Relaxed structures: Al3Zn on amorphous HfO2

The learned potential PET-MAD made the oxide and the electrode by melting and quenching. DFT then relaxed the atoms toward forces of 0.1 eV/Å.

A periodic stack of oxide and electrode (Al56Hf42O84Zn19), relaxed in r2SCAN:
201
Lattice="10.5 0 0 0 10.5 0 0 0 26.6416" pbc="T T T"
O 8.804 3.081 0.198
Hf 3.846 5.804 0.175
Hf 5.362 0.128 0.351
O 1.199 2.179 0.811
O 6.966 9.088 0.948
O 0.154 7.826 1.044
Hf 6.933 7.014 1.078
O 8.969 0.723 1.514
O 0.659 4.634 1.459
O 3.439 4.256 1.574
O 5.396 5.877 1.625
O 2.752 6.845 1.601
O 1.808 10.083 1.599
O 4.558 9.459 1.788
Hf 10.331 9.67 1.877
O 6.008 1.068 2.103
O 8.72 6.558 2.186
Hf 1.951 3.239 2.363
Hf 0.307 6.319 2.402
Hf 2.948 8.741 2.688
Hf 6.755 9.656 2.964
Hf 8.982 1.959 3.208
Hf 4.149 5.391 3.19
O 6.569 7.593 3.168
O 8.8 8.999 3.197
O 2.939 1.832 3.517
O 0.288 2.912 3.475
O 1.06 7.918 3.468
O 10.488 0.283 3.607
O 5.338 3.697 3.579
Hf 4.952 1.702 3.673
O 4.057 7.393 3.821
O 2.327 4.809 3.888
O 8.079 3.534 3.985
O 7.722 0.657 4.053
O 9.968 5.66 4.179
Hf 8.494 7.142 4.188
O 5.206 10.242 4.311
O 2.416 9.786 4.492
Hf 1.351 1.21 4.854
Hf 5.55 7.374 5.133
O 7.134 6.057 5.22
O 7.198 8.864 5.186
Hf 9.088 10.121 5.231
O 9.71 1.775 5.292
Hf 9.985 3.876 5.328
Hf 6.505 4.029 5.333
O 4.685 5.389 5.306
O 5.819 1.988 5.509
O 9.786 8.178 5.497
Hf 1.32 8.397 5.505
O 1.56 3.012 5.736
Hf 2.539 4.882 6.048
O 2.335 6.828 5.997
O 0.546 10.327 6.248
Hf 6.021 10.493 6.216
O 8.283 3.966 6.474
O 0.474 5.09 6.624
O 5.024 8.593 6.59
O 7.973 0.233 6.807
Al 3.545 0.493 7.949
Al 0.868 0.254 8.031
Al 5.163 3.735 8.192
Al 8.032 4.032 8.236
Al 4.683 8.209 8.313
Al 0.421 4.777 8.37
Al 8.462 0.399 8.525
Al 2.312 2.901 8.544
Zn 2.164 8.556 8.705
Al 3.347 5.795 8.841
Zn 10.097 2.418 8.979
Al 6.155 6.072 9.11
Al 5.889 0.033 9.265
Zn 7.356 8.421 9.341
Al 10.051 8.739 9.271
Al 8.899 6.262 9.507
Zn 7.012 2.257 9.743
Al 4.224 1.998 10.201
Al 1.087 6.556 10.174
Zn 3.698 9.77 10.46
Al 10.276 0.599 10.876
Zn 2.792 4.192 11.136
Al 5.594 4.198 11.131
Zn 0.336 3.263 11.319
Al 4.237 6.764 11.278
Al 8.267 3.726 11.524
Al 1.417 8.944 11.605
Zn 2.224 1.16 11.756
Al 6.216 9.301 11.774
Al 7.019 6.541 11.923
Al 8.939 8.936 11.965
Al 7.858 1.004 12.067
Al 9.666 6.137 12.153
Al 1.869 6.372 12.834
Zn 4.361 2.333 12.863
Zn 4.046 10.034 12.941
Zn 1.764 3.251 13.443
Al 0.368 0.255 13.543
Al 4.261 4.974 13.534
Zn 5.02 7.69 13.654
Al 9.477 2.622 13.75
Al 6.605 3.41 13.773
Zn 6.139 0.654 14.056
Al 10.248 8.121 14.345
Al 2.533 8.611 14.427
Al 7.481 8.322 14.475
Al 2.794 1.04 14.621
Al 0.137 5.068 14.564
Al 8.658 0.219 15.105
Al 6.44 5.781 15.076
Zn 8.442 4.109 15.469
Al 2.556 4.418 15.658
Zn 3.986 6.586 15.782
Zn 4.812 2.608 15.88
Al 8.953 6.618 16.14
Al 0.953 10.171 16.087
Al 5.91 0.061 16.537
Al 1.455 6.963 16.502
Zn 9.034 1.98 17.074
Al 6.356 7.885 17.068
Al 3.672 8.8 17.148
Zn 3.279 0.756 17.211
Al 0.391 3.795 17.259
Al 5.495 4.946 17.606
Zn 2.737 3.038 17.803
Al 6.565 2.326 17.89
Al 8.297 4.452 18.019
Al 10.445 8.624 18.047
Al 8.284 10.146 18.036
Al 0.852 1.199 18.251
Al 3.041 5.43 18.677
Al 8.175 7.094 18.747
Al 0.161 5.901 18.775
Al 2.207 7.906 19.146
Al 4.906 7.781 19.318
O 5.901 1.813 19.567
O 8.298 10.492 19.871
Hf 4.366 3.076 19.966
O 5.676 9.071 20.388
Hf 1.262 3.317 20.478
O 3.073 4.735 20.47
O 0.347 5.177 20.465
O 7.757 7.047 20.503
Hf 10.189 0.151 20.746
O 5.153 6.675 20.699
Hf 6.531 0.336 20.789
O 2.989 2.131 21.057
O 10.214 2.172 21.113
O 5.448 4.066 21.444
Hf 9.358 6.145 21.419
O 1.61 10.232 21.384
O 10.003 8.537 21.557
Hf 6.445 7.784 21.878
O 8.668 4.336 22.014
Hf 4.098 5.62 22.044
O 7.394 1.678 22.094
Hf 1.51 8.293 22.141
O 5.078 0.615 22.291
Hf 3.119 0.571 22.455
O 2.37 6.489 22.51
O 7.212 9.596 22.523
Hf 6.939 3.54 22.608
O 1.131 3.569 22.646
O 9.79 0.408 22.8
O 8.072 7.14 23.048
O 3.243 9.093 22.986
O 10.46 6.326 23.109
Hf 9.929 2.469 23.154
O 5.102 7.088 23.256
Hf 9.15 9.017 23.505
O 3.555 4.387 23.566
Hf 6.616 0.702 23.935
Hf 1.522 5.158 23.913
O 0.693 8.82 23.914
O 5.633 2.579 24.082
O 2.689 1.339 24.234
O 7.156 4.793 24.167
O 8.137 2.349 24.326
O 9.97 4.169 24.454
Hf 8.874 5.991 24.649
Hf 4.115 8.246 24.715
O 8.176 10.23 24.829
Hf 3.84 2.953 25.004
O 5.304 9.926 24.994
O 0.165 1.815 25.164
O 2.686 6.734 25.228
O 9.272 7.87 25.236
O 2.177 4.008 25.623
O 0.324 5.908 25.717
Hf 7.018 3.64 25.804
Hf 0.83 7.936 25.79
O 2.579 9.241 25.792
Hf 8.939 1.055 26.137
O 5.058 4.145 26.136
Hf 1.831 0.613 26.192
O 6.764 1.433 26.162
O 5.162 7.259 26.181
Hf 0.215 3.731 26.345
O 7.749 5.607 26.406
O 10.497 10.071 26.417
O 3.79 1.376 26.565

A periodic stack of oxide and electrode (Al56Hf42O84Zn19), relaxed in r2SCAN:
201
Lattice="10.5 0 0 0 10.5 0 0 0 26.4626" pbc="T T T"
O 6.767 9.049 0.165
Hf 7.519 0.414 0.326
O 0.845 1.213 0.275
O 9.382 8.211 0.274
Hf 5.338 3.375 0.372
O 4.486 1.42 0.502
O 7.082 2.313 0.816
O 0.91 5.89 0.884
O 3.789 9.05 1.04
Hf 2.539 7.28 1.199
O 9.13 0.213 1.425
O 9.517 3.302 1.847
O 3.897 3.482 1.811
O 4.383 6.657 1.847
O 6.997 6.964 1.751
Hf 5.553 8.468 1.771
Hf 0.246 1.602 2.105
O 6.135 4.318 2.109
O 1.441 8.66 2.143
O 6.206 10.473 2.106
O 2.401 0.696 2.182
Hf 9.913 8.732 2.204
Hf 4.307 1.467 2.597
Hf 0.168 5.021 2.6
O 9.505 6.711 2.604
Hf 7.637 3.131 2.774
O 1.251 3.251 2.935
O 2.252 5.977 2.92
Hf 4.282 5.041 3.062
O 8.271 8.809 3.329
O 0.058 10.45 3.393
O 6.106 1.924 3.71
Hf 7.648 6.795 3.692
O 8.436 4.701 3.821
O 8.611 1.543 3.873
O 5.943 8.439 3.857
Hf 1.991 9.871 3.872
Hf 7.239 10.496 3.936
O 4.079 0.045 4.099
O 3.665 2.612 4.237
O 5.823 5.751 4.333
O 3.2 8.236 4.312
O 0.626 8.155 4.462
O 0.608 5.196 4.687
O 1.526 1.286 4.763
Hf 1.806 3.313 4.907
O 3.35 4.97 5.01
Hf 2.082 6.702 5.035
Hf 10.061 1.023 5.393
O 10.231 3.022 5.441
O 8.818 6.788 5.381
Hf 4.759 8.774 5.527
O 8.602 9.934 5.607
O 6.176 0.035 5.706
Hf 4.544 1.461 5.706
Hf 9.233 4.775 5.829
Hf 5.305 5.223 6.226
Hf 9.963 8.291 6.175
O 0.692 9.973 6.288
O 7.334 4.483 6.382
O 3.889 7.058 6.409
O 5.071 3.236 6.507
O 3.752 10.214 6.583
O 1.022 7.04 6.739
Al 7.435 10.163 7.086
Al 6.748 7.518 7.771
Al 1.998 2.494 7.907
Al 0.795 10.473 8.06
Al 9.009 1.603 8.241
Al 7.559 4.003 8.195
Al 3.582 0.36 8.321
Al 4.755 2.93 8.331
Al 3.843 7.119 8.257
Al 1.053 6.819 8.549
Al 10.363 4.227 8.592
Zn 8.929 6.288 8.834
Al 9.189 8.892 8.934
Zn 5.615 5.326 9.123
Al 6.433 1.122 9.183
Al 2.85 4.78 9.176
Al 5.282 9.087 9.463
Al 2.375 8.896 9.737
Zn 0.116 2.173 10.192
Zn 7.009 7.32 10.377
Zn 2.64 2.285 10.559
Zn 8.706 0.446 10.694
Al 9.371 4.559 11.123
Zn 6.836 4.017 11.347
Zn 2.132 5.74 11.412
Al 4.174 0.472 11.521
Al 4.786 5.66 11.522
Al 9.398 8.463 11.567
Al 0.738 0.325 11.878
Zn 6.562 1.555 11.856
Al 6.704 9.442 11.873
Al 4.085 8.236 11.998
Zn 1.461 8.246 12.112
Zn 4.367 3.001 12.316
Al 1.157 3.421 12.418
Al 7.745 6.289 12.548
Al 9.018 2.172 12.638
Al 0.075 6.091 12.931
Zn 2.572 10.354 13.669
Al 3.037 5.25 13.838
Al 5.902 4.707 13.858
Al 8.681 8.67 14.138
Al 5.844 8.379 14.185
Al 7.208 0.5 14.391
Al 0.384 1.468 14.578
Zn 5.532 2.408 14.819
Al 2.902 2.58 14.818
Al 3.118 8.005 14.833
Al 8.1 3.363 15.05
Zn 0.15 4.117 14.994
Al 4.559 0.028 15.343
Al 7.635 6.245 15.279
Zn 0.871 6.535 15.379
Al 0.788 9.261 15.393
Zn 4.961 6.309 15.569
Al 9.103 0.182 16.443
Al 2.863 4.992 16.519
Zn 9.221 7.843 16.507
Al 6.3 8.482 16.901
Al 2.06 0.86 17.038
Al 6.87 1.619 17.14
Al 4.262 2.575 17.306
Al 7.276 4.577 17.477
Al 10.102 5.384 17.507
Al 9.526 2.662 17.732
Zn 4.059 7.208 17.758
Al 2.121 8.785 17.901
Al 4.513 10.209 18.049
Al 1.648 3.252 18.274
Al 4.797 4.895 18.639
Al 8.118 9.322 18.64
Zn 10.298 7.759 18.743
Al 1.877 6.075 18.847
Al 0.216 10.393 18.777
Al 6.334 7.083 19.331
O 9.203 2.589 19.552
O 1.808 2.691 20.024
Hf 8.549 4.909 20.041
O 5.316 2.32 20.124
O 7.334 10.14 20.068
Hf 3.478 1.467 20.17
Hf 7.407 1.718 20.185
O 4.819 5.024 20.473
O 0.515 0.358 20.568
O 2.121 5.848 20.645
O 5.117 7.775 20.611
O 7.51 6.554 20.66
O 7.325 3.686 21.021
O 10.288 4.439 21.043
Hf 0.109 2.377 21.141
Hf 5.565 9.742 21.102
O 9.938 7.452 21.309
O 3.741 10.389 21.327
Hf 3.82 6.533 21.556
O 8.869 1.519 21.845
Hf 5.405 3.53 21.81
Hf 0.413 9.222 21.756
O 6.35 1.054 21.984
Hf 0.6 5.995 22.1
O 3.661 2.507 22.152
O 2.008 7.834 22.165
Hf 8.072 7.418 22.507
O 6.426 8.824 22.718
O 9.186 9.213 22.828
O 4.158 4.895 22.872
O 0.948 2.42 22.961
O 9.136 5.674 22.996
O 6.61 5.94 23.377
Hf 7.678 1.412 23.485
O 1.668 5.075 23.521
O 4.216 7.426 23.464
O 6.547 3.139 23.582
O 0.999 9.861 23.572
Hf 2.743 3.276 23.772
Hf 7.96 4.566 24.235
O 0.429 7.28 24.175
Hf 2.432 8.316 24.218
O 8.999 2.835 24.319
Hf 4.928 5.759 24.6
O 8.026 7.961 24.59
Hf 5.768 8.992 24.637
O 6.575 0.372 24.866
O 2.468 1.557 24.863
Hf 0.299 1.848 24.854
Hf 9.923 9.002 24.85
O 3.877 9.651 24.878
O 9.152 0.424 25.104
O 4.078 3.987 25.308
O 0.918 3.636 25.424
Hf 0.695 5.591 25.399
O 2.696 6.696 25.611
O 9.107 5.538 25.704
O 5.626 7.265 25.741
O 6.545 4.897 25.8
O 1.453 9.135 25.906
Hf 7.709 6.939 26.345
Hf 2.764 0.237 26.431

A periodic stack of oxide and electrode (Al56Hf42O84Zn19), relaxed in r2SCAN:
201
Lattice="10.5 0 0 0 10.5 0 0 0 26.1182" pbc="T T T"
Hf 2.963 9.631 0.034
O 1.313 0.326 0.234
O 7.976 2.583 0.48
Hf 1.353 4.081 0.458
Hf 6.36 9.118 0.637
O 7.598 5.142 0.883
O 10.193 5.55 0.983
O 0.049 2.673 1.08
O 4.963 2.312 1.162
O 4.863 5.657 1.298
O 2.269 5.823 1.287
O 7.897 7.623 1.473
O 4.482 10.146 1.456
O 10.202 9.018 1.607
Hf 6.793 1.438 1.658
Hf 0.018 0.618 1.756
O 2.718 3.401 1.85
Hf 8.966 3.877 1.871
Hf 1.057 7.461 1.932
O 2.369 8.956 1.922
O 7.64 10.105 1.945
O 5.562 8.024 2.142
Hf 6.591 6.186 2.338
O 1.668 0.948 2.714
Hf 3.698 1.836 2.885
O 8.577 2 2.883
Hf 3.547 5.104 2.859
Hf 4.029 8.789 3.154
Hf 8.689 8.821 3.202
O 7.787 4.767 3.332
O 5.68 1.135 3.377
O 10.396 4.339 3.422
O 2.636 7.162 3.514
O 10.17 7.252 3.481
O 4.5 3.491 3.739
O 5.141 6.069 3.829
O 10.097 10.388 3.751
O 3.551 0.005 4.143
O 7.589 7.253 4.084
Hf 9.154 5.726 4.531
O 2.41 2.337 4.599
O 7.72 10.114 4.642
Hf 1.511 0.353 4.683
O 2.523 4.913 4.665
Hf 8.79 1.372 4.842
O 5.297 8.721 4.87
Hf 5.759 0.238 5.179
Hf 0.799 3.66 5.216
O 1.491 8.869 5.425
O 0.205 1.69 5.46
O 7.007 1.972 5.536
O 9.109 3.631 5.51
Hf 1.998 6.832 5.519
Hf 5.943 6.786 5.531
O 0.318 5.714 5.747
Hf 3.878 3.527 5.753
O 4.434 1.602 6.065
O 5.58 4.625 6.055
O 7.818 5.823 6.174
O 3.897 6.721 6.181
Hf 7.336 3.708 6.537
O 2.102 3.721 6.859
Al 0.738 9.059 7.153
Zn 8.69 9.193 7.516
Al 4.206 1.259 7.838
Al 8.256 6.26 7.928
Al 4.172 7.141 7.914
Al 9.104 1.419 8.172
Al 6.651 0.393 8.4
Al 1.546 0.683 8.432
Al 6.421 8.221 8.363
Al 2.331 3.315 8.604
Zn 1.852 7.322 8.646
Zn 5.111 3.363 8.919
Al 8.079 3.768 9.199
Zn 9.969 7.507 9.197
Al 3.875 9.502 9.176
Zn 3.48 5.39 9.612
Al 6.144 5.693 9.61
Zn 0.83 5.247 9.784
Al 9.434 9.935 10.029
Al 0.056 2.723 10.143
Zn 1.39 9.369 10.332
Al 5.047 1.111 10.607
Al 7.839 1.474 10.763
Zn 7.599 7.915 10.788
Zn 2.348 1.358 10.865
Al 8.892 5.665 10.909
Al 4.884 7.695 11.054
Al 2.091 7.107 11.424
Al 6.028 3.468 11.47
Al 4.051 5.168 12.14
Al 3.487 9.808 12.28
Zn 8.206 9.881 12.31
Al 0.486 5.147 12.533
Al 8.566 3.54 12.553
Al 6.69 5.907 12.61
Al 0.877 2.429 12.74
Al 0.408 9.791 12.697
Al 3.731 2.404 12.847
Al 9.114 7.452 13.112
Al 6.443 1.229 13.24
Al 6.05 8.851 13.23
Zn 9.246 1.194 13.674
Al 3.799 7.354 13.841
Zn 1.058 7.259 13.92
Al 2.68 4.648 14.411
Al 4.386 0.215 14.893
Zn 7.311 4.342 14.889
Al 2.021 9.533 14.916
Zn 7.424 6.959 14.996
Al 9.852 3.322 15.096
Al 7.86 9.743 15.127
Al 5.063 2.955 15.169
Al 2.147 2.004 15.254
Zn 7.638 1.813 15.757
Al 9.859 8.05 15.815
Zn 5.416 8.47 15.803
Al 10.341 0.454 15.947
Al 4.991 5.863 16.13
Al 2.331 6.858 16.15
Al 9.046 5.471 16.714
Al 1.208 4.418 16.789
Zn 3.998 1.525 17.201
Zn 1.376 8.978 17.497
Al 7.447 7.764 17.62
Al 4.352 3.91 17.714
Al 8.029 10.495 17.79
Al 9.071 2.767 17.914
Al 3.916 8.043 17.938
Zn 5.445 10.08 17.882
Al 6.889 4.938 18.015
Al 0.403 6.703 18.027
Al 6.416 2.116 18.257
Al 1.566 2.365 18.34
Al 10.492 0.278 18.617
Al 2.956 10.487 18.951
O 4.165 3.911 19.507
O 4.078 7.172 19.527
O 1.022 6.596 19.708
O 6.656 5.368 19.822
O 1.737 2.902 20.137
O 6.197 2.164 20.15
O 9.218 7.775 20.421
O 0.218 10.466 20.408
Hf 4.641 5.549 20.555
Hf 1.086 4.886 20.714
Hf 0.579 8.483 20.67
O 6.312 9.174 20.718
O 3.386 0.47 20.799
Hf 7.696 3.658 20.797
Hf 7.446 7.251 20.792
O 9.724 4.009 20.904
Hf 4.163 8.768 20.857
O 8.636 1.676 21.021
Hf 0.174 1.882 21.132
Hf 4.272 2.495 21.077
Hf 6.949 0.491 21.304
O 2.958 4.951 21.575
O 2.317 8.282 21.754
O 5.551 4.077 21.851
O 5.354 6.97 21.852
O 7.897 5.447 21.989
O 5.326 1.142 22.243
O 0.527 6.014 22.406
O 0.893 3.466 22.488
O 10.394 8.831 22.631
O 1.216 0.966 22.71
O 7.566 8.042 22.717
O 7.897 3.171 22.926
O 4.511 9.25 22.892
Hf 3.295 0.387 23.002
O 3.482 2.622 23.013
O 7.723 0.233 23.176
Hf 9.709 4.506 23.218
Hf 2.372 4.394 23.536
Hf 6.573 4.669 23.544
Hf 5.767 7.921 23.677
Hf 1.349 7.716 23.762
O 2.928 6.412 23.878
Hf 8.873 9.1 23.878
O 2.087 9.614 24.178
O 9.743 2.632 24.364
O 8.328 5.333 24.506
O 5.508 6.09 24.507
Hf 0.638 1.213 24.62
O 6.037 3.039 24.64
Hf 7.866 1.768 24.654
O 0.737 4.894 24.72
O 10.033 7.672 24.88
O 3.87 0.668 24.969
O 9.383 0.217 25.12
O 1.99 2.634 25.175
O 7.343 8.253 25.162
O 3.468 4.438 25.367
Hf 4.28 2.545 25.451
O 4.684 8.337 25.551
Hf 3.753 6.413 25.812
O 6.61 0.499 25.905
O 2.058 7.742 25.879
Hf 8.759 6.545 26.043

A periodic stack of oxide and electrode (Al56Hf42O84Zn19), relaxed in r2SCAN:
201
Lattice="10.5 0 0 0 10.5 0 0 0 26.3007" pbc="T T T"
O 9.79 0.387 0.211
O 9.106 8.551 0.163
O 4.922 0.464 0.303
Hf 5.873 4.561 0.303
Hf 3.344 1.818 0.604
Hf 3.632 7.249 0.584
Hf 7.573 7.315 0.737
O 1.469 1.098 0.987
O 9.479 6.186 1.119
O 7.379 0.004 1.165
O 9.208 2.981 1.26
O 5.656 7.952 1.284
O 1.919 6.423 1.516
O 4.42 5.591 1.573
O 0.777 9.209 1.625
O 3.35 8.948 1.656
O 7.138 5.518 1.849
Hf 7.447 2.055 1.898
Hf 9.368 9.707 2.024
Hf 5.318 9.879 1.955
O 3.049 3.113 2.127
O 5.751 3.298 2.104
Hf 9.254 4.722 2.437
O 3.681 0.732 2.586
O 8.201 8.165 2.634
O 0.628 3.963 2.74
Hf 2.667 4.991 2.808
O 8.96 0.94 2.982
Hf 2.028 10.032 3.01
O 6.15 1.056 3.273
Hf 5.665 5.17 3.341
O 7.929 3.502 3.446
Hf 4.446 2.497 3.625
O 5.353 9.204 3.863
O 10.482 9.473 4.012
O 1.273 1.161 4.09
O 9.2 5.843 4.14
O 3.816 6.104 4.184
Hf 1.05 3.056 4.5
Hf 8.151 7.639 4.531
O 1.334 5.428 4.565
O 6.347 6.804 4.578
O 2.6 8.82 4.592
O 3.02 3.569 4.705
O 5.797 3.782 4.836
Hf 9.394 0.651 4.942
O 7.968 9.596 5.016
Hf 4.527 7.832 5.079
Hf 6.118 0.118 5.185
O 9.7 2.732 5.216
O 4.392 1.188 5.419
Hf 7.707 3.445 5.473
O 7.553 1.477 5.671
Hf 0.952 8.773 5.849
O 9.734 7.646 5.884
Hf 2.929 5.221 6.037
Hf 10.33 5.713 5.951
O 5.463 9.089 6.397
O 1.127 4.056 6.533
O 8.374 5.101 6.487
O 0.03 10.491 6.503
O 1.573 6.841 6.579
O 4.388 6.547 6.657
Al 3.593 1.175 7.065
Al 0.793 0.581 8.039
Al 1.748 3.112 7.95
Al 4.336 3.505 8.09
Zn 2.715 9.493 8.144
Al 5.122 6.065 8.245
Al 5.27 9.407 8.164
Al 8.072 5.354 8.29
Al 1.532 7.292 8.402
Zn 5.816 1.442 8.687
Al 8.361 2.392 8.65
Al 7.762 10.145 8.925
Zn 6.914 7.615 9.218
Al 9.533 7.829 9.238
Al 0.029 5.218 9.419
Zn 6.43 3.826 9.572
Al 2.843 5.229 9.594
Zn 0.203 2.479 9.761
Al 3.75 7.921 9.936
Al 3.275 2.463 10.394
Al 2.206 10.473 10.448
Al 9.928 10.493 10.426
Al 5.057 0.281 10.978
Al 5.329 5.523 11.134
Al 7.645 1.284 11.246
Zn 9.048 3.822 11.226
Zn 9.834 6.621 11.532
Al 6.202 7.943 11.748
Al 2.06 6.674 11.835
Zn 0.658 8.91 12.029
Al 0.559 2.206 12.285
Al 6.121 3.223 12.368
Al 3.154 4.194 12.417
Al 3.468 9.069 12.476
Al 7.696 5.598 12.725
Zn 0.434 4.859 12.975
Al 9.369 0.092 13.206
Al 6.465 10.158 13.215
Al 4.107 1.291 13.378
Al 4.322 6.548 13.491
Al 8.724 3.048 13.95
Al 1.595 0.409 14.031
Al 9.776 7.728 14.003
Al 6.893 7.735 14.421
Al 1.722 3.222 14.619
Al 1.986 8.176 14.59
Al 6.467 1.744 14.912
Al 4.469 3.748 14.863
Al 4.511 9.217 15.277
Al 8.579 5.548 15.367
Al 0.939 5.808 15.456
Al 7.964 9.889 15.517
Zn 5.928 5.726 15.694
Zn 3.421 6.395 16.029
Al 0.165 9.767 16.033
Al 3.972 1.284 16.154
Zn 10.071 3.542 16.388
Zn 1.214 1.543 16.656
Al 7.163 3.5 16.836
Zn 8.913 7.894 16.937
Al 8.958 1.326 17.174
Al 3.052 3.546 17.325
Zn 6.283 8.208 17.264
Al 6.236 0.409 17.442
Zn 2.697 9.887 17.378
Zn 10.158 5.889 17.768
Al 1.067 8.013 17.861
Zn 4.817 5.452 18.004
Al 7.409 5.99 18.062
Al 3.959 7.919 18.445
Al 5.301 2.703 18.528
Al 2.126 5.653 18.571
Zn 1.013 3.074 18.763
Al 9 3.933 18.849
O 9.16 1.063 18.942
Al 2.994 1.236 19.087
O 0.485 8.748 19.491
Hf 0.313 0.197 19.735
O 5.828 2.36 20.241
Hf 7.644 1.387 20.318
O 4.208 7.995 20.292
O 8.319 3.412 20.397
O 2.035 5.779 20.443
Hf 0.271 7.023 20.613
O 3.64 0.769 20.806
O 8.751 7.4 20.847
Hf 4.243 5.936 20.876
O 6.541 10.042 20.851
O 6.056 5.299 21.038
O 3.618 3.991 21.055
O 9.112 10.428 21.099
Hf 1.567 3.879 21.424
Hf 7.966 5.405 21.42
Hf 4.625 9.572 21.46
O 0.959 0.582 21.636
O 10.162 5.257 21.568
Hf 4.638 2.444 21.848
Hf 7.801 8.838 21.992
O 1.094 7.769 22.153
O 7.787 1.714 22.373
O 0.152 2.927 22.646
Hf 9.754 1.037 22.804
O 4.07 6.561 22.797
O 7.36 6.921 22.797
O 2.771 2.593 22.878
O 3.092 9.175 22.886
O 5.827 8.878 22.988
Hf 2.385 0.563 23.106
O 4.575 0.703 23.064
O 1.821 5.026 23.13
O 8.187 4.388 23.264
O 5.419 3.334 23.427
O 8.769 9.714 23.535
Hf 10.157 4.723 23.648
Hf 2.259 7.248 23.649
Hf 7.215 2.682 24.122
O 0.656 0.342 24.219
Hf 5.871 7 24.172
O 0.082 6.6 24.266
Hf 3.287 4.113 24.514
O 6.655 0.753 24.67
O 9.162 1.975 24.659
Hf 4.982 10.044 24.725
O 4.871 5.421 25.013
O 4.242 8.07 25.082
O 2.967 0.219 25.166
O 6.746 8.644 25.344
O 2.493 5.81 25.407
Hf 8.155 10.134 25.421
O 1.99 2.869 25.555
O 10.45 4.407 25.628
O 7.1 6.032 25.595
O 1.685 8.114 25.571
O 4.409 3.22 25.968
Hf 1.188 9.987 26.019
Hf 0.033 2.399 26.198
O 7.083 3.016 26.158
Hf 0.565 6.364 26.205
